Relaxed point defects in Zr8C3N2 (C2/m)

Each is one defect in a periodic cell, named by the atoms that it adds and removes. Nearby atoms may have rearranged, and its site needn't be the most stable one. Unless it was free, the lattice is the bulk crystal's, which may come from another functional.

One interstitial Cu atom (C15CuN10Zr40), relaxed in r2SCAN with the lattice free:
66
Lattice="-7.6827 -3.314 5.4447 9.4943 -0.0044 5.4316 -5.7274 9.9376 -0.0016" pbc="T T T"
C 0.001 -0.011 0.029
Zr -1.887 -0.006 1.441
Zr 0.905 1.593 1.449
Zr -1.871 6.607 1.412
Zr -4.824 8.334 1.449
Zr -1.94 3.311 1.523
Zr -4.815 4.914 1.468
N 1.882 -0.003 2.697
C -0.967 1.652 2.749
N 1.885 3.34 2.698
C -0.968 4.969 2.738
N -3.839 6.596 2.71
C -6.695 8.281 2.745
C -0.966 8.271 2.708
N -3.816 -0.001 2.799
N -3.822 3.337 2.785
C -6.693 4.964 2.756
Zr 5.795 0.002 3.899
Zr -2.839 -1.598 4.047
Zr -5.722 -0.003 3.992
Zr -2.837 1.599 4.045
Zr 2.837 1.773 3.958
Zr 0.007 3.319 3.962
Zr -8.578 4.906 4.036
Zr 2.861 4.926 4.021
Zr -2.847 5.019 4.026
Zr -5.721 6.623 3.971
Zr -0.062 6.627 4.04
Zr -2.885 8.166 3.962
Zr -0.047 0.002 4.055
Zr -5.79 3.326 4.083
C -1.936 0.006 5.467
Cu 3.78 -0.004 5.464
C -7.672 3.31 5.47
C 3.767 3.342 5.461
C -1.935 6.587 5.465
Zr -1.026 -1.593 6.891
Zr -3.823 0.016 6.859
Zr -1.032 1.6 6.91
Zr -6.766 1.713 6.903
Zr 1.895 3.302 6.886
Zr -6.753 4.901 6.887
Zr -1.028 5.002 6.905
Zr -9.622 6.622 6.947
Zr -3.816 6.617 6.88
Zr 1.765 -0.011 7.028
Zr 4.718 1.763 6.964
Zr -3.9 3.311 6.962
Zr 1.826 6.61 6.964
Zr -1.004 8.156 6.968
N -5.757 6.618 8.134
C 2.804 -1.675 8.218
C -2.926 -1.648 8.154
N -0.093 -0.003 8.237
C -2.928 1.66 8.185
C 2.799 1.658 8.217
N -5.788 3.311 8.188
N -0.062 3.304 8.183
C -2.922 4.955 8.186
N -0.052 6.588 8.228
Zr -1.95 3.304 9.409
Zr 0.904 -1.73 9.482
Zr -2.034 -0.003 9.49
Zr 0.903 1.714 9.484
Zr -4.817 5.015 9.461
Zr -2.027 6.599 9.511
